Relaxed structures: P63/mmc CuScO2(10-10) on R-3m CuRhO2(10-11)

1 cell of CuScO2(10-10) on 2 of CuRhO2(10-11), with [1-210] along [1-210]; the film is strained by +1.2% and −4.4% in the plane and +0.9% along its normal. The learned potential PET-MAD placed the film on the substrate, for up to three pairs of terminations. DFT then relaxed up to 6 Å on each side of the interface, with the rest of the substrate held and the rest of the film rigid, and the same atoms of each slab alone.

The interface (32 Cu, 64 O, 18 Rh and 14 Sc atoms), relaxed in r2SCAN+rVV10:
128
Lattice="3.0719 0 0 0 11.5203 0 0 0 56" pbc="T T F"
O 3.066 10.49 6.659
O 1.525 6.023 7.013
Cu 1.529 7.823 7.291
Rh 1.529 10.171 7.715
Rh 3.062 5.202 7.971
O 1.526 4.276 9.03
O 3.065 10.054 9.098
Cu 3.066 8.238 9.353
Cu 1.531 2.531 9.542
O 3.069 6.393 9.582
O 1.533 0.75 9.698
Rh 1.532 5.55 10.616
Rh 3.069 11.357 10.595
O 3.069 4.7 11.649
O 1.534 10.455 11.644
Cu 3.071 2.883 11.885
Cu 1.535 8.655 11.921
O 0 1.087 12.208
O 1.536 6.847 12.208
Rh 1.536 0.218 13.24
Rh 0 5.978 13.24
O 1.536 5.109 14.273
O 0 10.869 14.273
Cu 1.536 3.303 14.555
Cu 0 9.063 14.555
O 1.536 1.496 14.836
O 0 7.256 14.836
Rh 0 0.627 15.869
Rh 1.536 6.388 15.869
O 0 5.519 16.902
O 1.536 11.279 16.902
Cu 0 3.712 17.183
Cu 1.536 9.472 17.183
O 0 1.906 17.465
O 1.536 7.666 17.465
Rh 1.536 1.037 18.498
Rh 0 6.797 18.498
O 0 0.168 19.531
O 1.536 5.928 19.531
Cu 1.536 4.122 19.812
Cu 0 9.882 19.812
O 1.536 2.315 20.093
O 0 8.076 20.093
Rh 0 1.447 21.126
Rh 1.536 7.207 21.126
O 1.536 0.578 22.159
O 0 6.338 22.159
Cu 0 4.531 22.441
Cu 1.536 10.292 22.441
O 0 2.725 22.722
O 1.536 8.485 22.722
Rh 1.536 1.856 23.755
Rh 0 7.616 23.755
O 0.002 0.987 24.784
O 1.534 6.752 24.797
Cu 1.562 4.948 25.065
Cu 3.048 10.705 25.061
O 1.593 3.144 25.34
O 3.022 8.902 25.342
Rh 0.07 2.273 26.372
Rh 1.474 8.049 26.385
O 1.602 1.407 27.405
O 3.012 7.2 27.439
Cu 0.062 5.383 27.702
Cu 1.494 11.14 27.666
O 0.175 3.56 27.943
O 1.388 9.352 27.956
Rh 1.734 2.712 28.998
Rh 2.906 8.516 29.006
Cu 1.64 5.831 30.021
O 1.366 7.616 29.987
O 0.195 1.904 30.138
Cu 3.022 0.109 30.253
O 1.992 4.097 30.392
O 2.707 9.87 30.592
Sc 1.137 8.919 31.634
Sc 0.557 3.421 31.657
O 2.656 7.884 32.611
O 2.208 4.275 32.849
Cu 2.423 6.081 32.768
O 0.769 2.105 33.339
Cu 0.884 0.276 33.438
O 1.024 9.968 33.492
Sc 2.536 8.885 34.448
Sc 2.326 3.042 34.47
O 0.814 4.108 35.433
Cu 0.894 5.956 35.378
O 0.975 7.8 35.385
Cu 2.434 0.184 36.311
O 2.436 2.018 36.309
O 2.431 9.87 36.308
Sc 0.9 3.063 37.261
Sc 0.895 8.825 37.261
O 2.436 4.111 38.213
Cu 2.434 5.944 38.21
O 2.43 7.778 38.213
Cu 0.898 0.184 39.119
O 0.9 2.018 39.117
O 0.895 9.87 39.116
Sc 2.436 3.063 40.069
Sc 2.431 8.825 40.068
O 0.9 4.111 41.021
Cu 0.898 5.944 41.017
O 0.894 7.778 41.021
Cu 2.434 0.184 41.927
O 2.436 2.018 41.924
O 2.431 9.87 41.924
Sc 0.9 3.063 42.877
Sc 0.895 8.825 42.876
O 2.436 4.111 43.829
Cu 2.434 5.944 43.825
O 2.43 7.778 43.829
Cu 0.898 0.184 44.734
O 0.9 2.005 44.701
O 0.894 9.885 44.7
Sc 2.435 3.007 45.665
Sc 2.43 8.882 45.664
Cu 0.897 5.943 46.547
O 0.899 4.111 46.556
O 0.894 7.779 46.553
Cu 2.434 0.182 47.413
O 2.437 2.019 47.554
O 2.43 9.867 47.555
Sc 0.898 3.267 48.417
Sc 0.892 8.617 48.416
O 2.434 4.116 49.338
Cu 2.434 5.939 49.292
O 2.427 7.762 49.329

The slab of R-3m CuRhO2(10-11) alone (18 Cu, 36 O and 18 Rh atoms), relaxed in r2SCAN+rVV10:
72
Lattice="3.0719 0 0 0 11.5203 0 0 0 38.4" pbc="T T F"
O 3.066 10.49 7.363
O 1.525 6.023 7.717
Cu 1.529 7.823 7.995
Rh 1.529 10.171 8.418
Rh 3.062 5.202 8.675
O 1.526 4.276 9.734
O 3.065 10.054 9.802
Cu 3.066 8.238 10.057
Cu 1.531 2.531 10.246
O 3.069 6.393 10.286
O 1.533 0.75 10.402
Rh 1.532 5.55 11.32
Rh 3.069 11.357 11.299
O 1.534 10.455 12.348
O 3.069 4.7 12.353
Cu 3.071 2.883 12.589
Cu 1.535 8.655 12.625
O 0 1.087 12.912
O 1.536 6.847 12.912
Rh 1.536 0.218 13.944
Rh 0 5.978 13.944
O 1.536 5.109 14.977
O 0 10.869 14.977
Cu 1.536 3.303 15.259
Cu 0 9.063 15.259
O 1.536 1.496 15.54
O 0 7.256 15.54
Rh 0 0.627 16.573
Rh 1.536 6.388 16.573
O 0 5.519 17.606
O 1.536 11.279 17.606
Cu 0 3.712 17.887
Cu 1.536 9.472 17.887
O 0 1.906 18.169
O 1.536 7.666 18.169
Rh 1.536 1.037 19.202
Rh 0 6.797 19.202
O 0 0.168 20.235
O 1.536 5.928 20.235
Cu 1.536 4.122 20.516
Cu 0 9.882 20.516
O 1.536 2.315 20.797
O 0 8.076 20.797
Rh 0 1.447 21.83
Rh 1.536 7.207 21.83
O 1.536 0.578 22.863
O 0 6.338 22.863
Cu 0 4.531 23.145
Cu 1.536 10.292 23.145
O 0 2.725 23.426
O 1.536 8.485 23.426
Rh 1.536 1.856 24.459
Rh 0 7.616 24.459
O 0 0.985 25.481
O 1.536 6.746 25.483
Cu 1.536 4.938 25.774
Cu 0 10.708 25.791
O 0.001 8.899 26.044
O 1.536 3.138 26.059
Rh 0 2.234 27.099
Rh 1.536 8.048 27.073
O 1.536 1.33 28.015
O 0.001 7.19 28.075
Cu 1.536 11.065 28.185
Cu 0.001 5.356 28.323
O 0.001 3.544 28.6
O 1.537 9.307 28.675
Rh 0.001 8.345 29.704
Rh 1.537 3.284 29.984
Cu 1.537 5.648 30.37
O 1.537 7.462 30.603
O 0.001 2.872 30.974

The strained slab of P63/mmc CuScO2(10-10) alone (14 Cu, 28 O and 14 Sc atoms), relaxed in r2SCAN+rVV10:
56
Lattice="3.0719 0 0 0 11.5203 0 0 0 32" pbc="T T F"
O 2.432 2.006 6.738
O 2.431 9.886 6.736
Cu 2.431 0.186 6.82
Sc 0.896 2.856 7.652
Sc 0.895 9.037 7.651
O 2.432 4.113 8.512
O 2.431 7.78 8.512
Cu 2.432 5.947 8.652
Cu 0.895 0.187 9.513
O 0.897 2.017 9.513
O 0.895 9.877 9.513
Sc 2.433 3.131 10.4
Sc 2.43 8.763 10.4
Cu 0.896 5.947 11.33
O 0.897 4.13 11.365
O 0.895 7.764 11.365
Cu 2.432 0.187 12.244
O 2.434 2.021 12.241
O 2.43 9.874 12.241
Sc 0.898 3.067 13.194
Sc 0.894 8.828 13.193
O 2.434 4.114 14.145
Cu 2.432 5.947 14.142
O 2.429 7.781 14.146
O 0.898 2.021 15.049
O 0.894 9.874 15.049
Cu 0.896 0.187 15.052
Sc 2.434 3.067 16.001
Sc 2.43 8.828 16.001
Cu 0.896 5.947 16.95
O 0.899 4.114 16.953
O 0.893 7.781 16.953
Cu 2.432 0.187 17.859
O 2.434 2.021 17.857
O 2.43 9.874 17.856
Sc 0.898 3.067 18.809
Sc 0.894 8.828 18.808
O 2.434 4.114 19.761
Cu 2.432 5.947 19.758
O 2.429 7.781 19.761
O 0.898 2.009 20.633
O 0.893 9.888 20.632
Cu 0.896 0.187 20.666
Sc 2.434 3.01 21.597
Sc 2.428 8.886 21.596
O 0.898 4.114 22.488
Cu 0.895 5.947 22.479
O 0.892 7.782 22.486
Cu 2.433 0.186 23.345
O 2.435 2.022 23.486
O 2.429 9.87 23.487
Sc 0.896 3.271 24.349
Sc 0.891 8.62 24.348
Cu 2.433 5.942 25.224
O 2.432 4.119 25.27
O 2.426 7.765 25.262
